Relaxed structures: I4/mmm In(101) on P63/mmc WB2(10-12)

9 cells of In(101) on 2 of WB2(10-12), with [10-1] along [1-210]; the film is strained by +4.3% and −0.1% in the plane and −3.4% along its normal. The learned potential PET-MAD placed the film on the substrate, for up to three pairs of terminations. DFT then relaxed up to 6 Å on each side of the interface, with the rest of the substrate held and the rest of the film rigid, and the same atoms of each slab alone.

The interface (B80In45W40), relaxed in r2SCAN+rVV10:
165
Lattice="-6.0117 0 0 -3.0059 -14.8714 0 0 0 38.4" pbc="T T F"
W -6.013 -2.319 7.293
W -3.007 -2.319 7.293
B -4.509 -0.667 7.33
B -1.503 -0.667 7.33
B -6.011 -0.102 7.761
B -3.006 -0.102 7.761
B -7.515 -11.24 7.917
B -4.509 -11.24 7.917
W -6.01 -9.555 8.081
W -3.004 -9.555 8.081
B -7.513 -7.832 8.092
B -4.508 -7.832 8.092
B -6.012 -4.382 8.155
B -3.006 -4.382 8.155
B -4.51 -3.639 8.369
B -1.504 -3.639 8.369
W -7.512 -13.438 8.517
W -4.506 -13.438 8.517
B -6.011 -11.712 8.559
B -3.005 -11.712 8.559
B -6.011 -7.417 8.781
B -3.005 -7.417 8.781
W -4.506 -5.714 9.25
W -1.5 -5.714 9.25
W -4.51 -1.538 9.55
W -1.504 -1.538 9.55
B -6.012 -14.668 9.762
B -3.006 -14.668 9.762
B -6.013 -10.446 10.134
B -3.007 -10.446 10.134
B -4.509 -3.612 10.338
B -1.503 -3.612 10.338
W -7.515 -8.683 10.354
W -4.509 -8.683 10.354
B -7.515 -14.349 10.587
B -4.509 -14.349 10.587
B -6.011 -6.923 10.564
B -3.005 -6.923 10.564
W -6.012 -12.551 10.877
W -3.006 -12.551 10.877
B -6.013 -2.716 10.881
B -3.007 -2.716 10.881
B -7.516 -10.784 11.129
B -4.51 -10.784 11.129
B -4.508 -6.606 11.4
B -1.502 -6.606 11.4
W -6.011 -4.81 11.658
W -3.005 -4.81 11.658
W -6.012 -0.653 11.979
W -3.006 -0.653 11.979
B -7.515 -13.736 12.22
B -4.509 -13.736 12.22
B -7.515 -9.56 12.512
B -4.509 -9.56 12.512
B -6.012 -2.736 12.741
B -3.006 -2.736 12.741
W -6.012 -7.792 12.778
W -3.006 -7.792 12.778
B -6.012 -13.432 13.033
B -3.006 -13.432 13.033
B -4.509 -5.996 13.033
B -1.503 -5.996 13.033
W -7.515 -11.636 13.288
W -4.509 -11.636 13.288
B -4.509 -1.821 13.325
B -1.503 -1.821 13.325
B -6.012 -9.868 13.553
B -3.006 -9.868 13.553
B -6.011 -5.692 13.843
B -3.005 -5.688 13.843
W -4.511 -3.905 14.093
W -1.5 -3.906 14.093
W -7.516 -14.618 14.42
W -4.508 -14.618 14.421
B -6.012 -12.825 14.666
B -3.006 -12.825 14.666
B -3.005 -8.651 14.948
B -6.011 -8.655 14.951
W -4.505 -6.883 15.209
W -1.504 -6.884 15.211
B -4.508 -1.832 15.179
B -1.505 -1.831 15.179
B -7.517 -12.509 15.509
B -4.508 -12.509 15.511
B -6.012 -5.088 15.476
B -3.006 -5.076 15.471
W -6.011 -10.747 15.723
W -3.006 -10.748 15.708
B -6.012 -0.951 15.735
B -3.006 -0.946 15.745
B -7.516 -8.965 15.983
B -4.505 -8.966 15.984
B -4.508 -4.763 16.291
B -1.506 -4.762 16.29
W -6.013 -3.017 16.523
W -3.006 -3.014 16.533
W -6.013 -13.688 16.83
W -3.006 -13.69 16.871
B -7.516 -11.976 17.242
B -4.506 -11.976 17.245
B -7.516 -7.721 17.441
B -4.508 -7.722 17.44
W -6.012 -5.955 17.585
W -3.006 -5.97 17.579
B -6.014 -0.978 17.599
B -3.008 -0.934 17.622
B -6.012 -11.615 17.984
B -3.005 -11.572 17.954
B -4.513 -0.113 18.021
B -1.504 -0.113 18.017
W -7.509 -9.854 18.066
W -4.513 -9.853 18.07
B -4.512 -4.273 18.062
B -1.502 -4.275 18.062
B -6.011 -8.117 18.255
B -3.005 -8.118 18.269
B -6.013 -3.893 18.739
B -3.008 -3.905 18.725
W -4.518 -2.143 18.875
W -1.499 -2.144 18.873
In -3.022 -14.18 19.93
In -6.051 -12.092 20.388
In -3.011 -6.614 20.471
In -2.99 -9.997 20.604
In -6.001 -9.039 20.6
In -6.019 -6.027 20.556
In -3.014 -0.275 20.617
In -2.977 -3.501 21.129
In -6.005 -2.542 21.317
In -3.018 -12.474 22.489
In -5.769 -10.868 23.281
In -6.031 -7.666 23.331
In -6.199 -13.894 23.4
In -3.033 -8.907 23.398
In -3.057 -5.734 23.386
In -5.995 -4.56 23.421
In -0.2 -0.516 23.502
In -3.144 -2.161 23.662
In -4.312 -13.829 26
In -7.318 -12.177 26
In -4.312 -10.525 26
In -7.318 -8.872 26
In -4.312 -7.22 26
In -1.306 -5.567 26
In -4.312 -3.915 26
In -1.306 -2.263 26
In -4.312 -0.61 26
In -8.358 -13.837 28.542
In -5.352 -12.185 28.542
In -2.346 -10.532 28.542
In -5.352 -8.88 28.542
In -2.346 -7.227 28.542
In -5.352 -5.575 28.542
In -2.346 -3.923 28.542
In -5.352 -2.27 28.542
In -2.346 -0.618 28.542
In -6.396 -13.827 31.186
In -3.39 -12.175 31.186
In -6.396 -10.522 31.186
In -3.39 -8.87 31.186
In -6.396 -7.218 31.186
In -3.39 -5.565 31.186
In -6.396 -3.913 31.186
In -3.39 -2.26 31.186
In -0.385 -0.608 31.186

The strained slab of I4/mmm In(101) alone (In45), relaxed in r2SCAN+rVV10:
45
Lattice="-6.0117 0 0 -3.0059 -14.8714 0 0 0 24" pbc="T T F"
In -8.098 -13.857 6.846
In -5.09 -12.206 6.842
In -8.094 -10.551 6.844
In -5.085 -8.904 6.842
In -2.078 -7.246 6.842
In -5.084 -5.599 6.843
In -2.077 -3.94 6.844
In -5.082 -2.293 6.845
In -2.082 -0.637 6.847
In -6.182 -13.826 9.503
In -3.178 -12.171 9.503
In -6.181 -10.525 9.503
In -3.171 -8.863 9.503
In -6.175 -7.223 9.502
In -3.17 -5.559 9.501
In -6.18 -3.918 9.503
In -3.177 -2.258 9.505
In -0.171 -0.61 9.504
In -4.264 -13.837 11.998
In -7.27 -12.185 11.998
In -4.264 -10.533 11.998
In -7.27 -8.88 11.998
In -4.264 -7.228 11.998
In -1.258 -5.575 11.998
In -4.264 -3.923 11.998
In -1.258 -2.271 11.998
In -4.264 -0.618 11.998
In -8.31 -13.845 14.54
In -5.304 -12.192 14.54
In -2.298 -10.54 14.54
In -5.304 -8.888 14.54
In -2.298 -7.235 14.54
In -5.304 -5.583 14.54
In -2.298 -3.931 14.54
In -5.304 -2.278 14.54
In -2.298 -0.626 14.54
In -6.348 -13.835 17.184
In -3.342 -12.183 17.184
In -6.348 -10.53 17.184
In -3.342 -8.878 17.184
In -6.348 -7.225 17.184
In -3.342 -5.573 17.184
In -6.348 -3.921 17.184
In -3.342 -2.268 17.184
In -0.337 -0.616 17.184
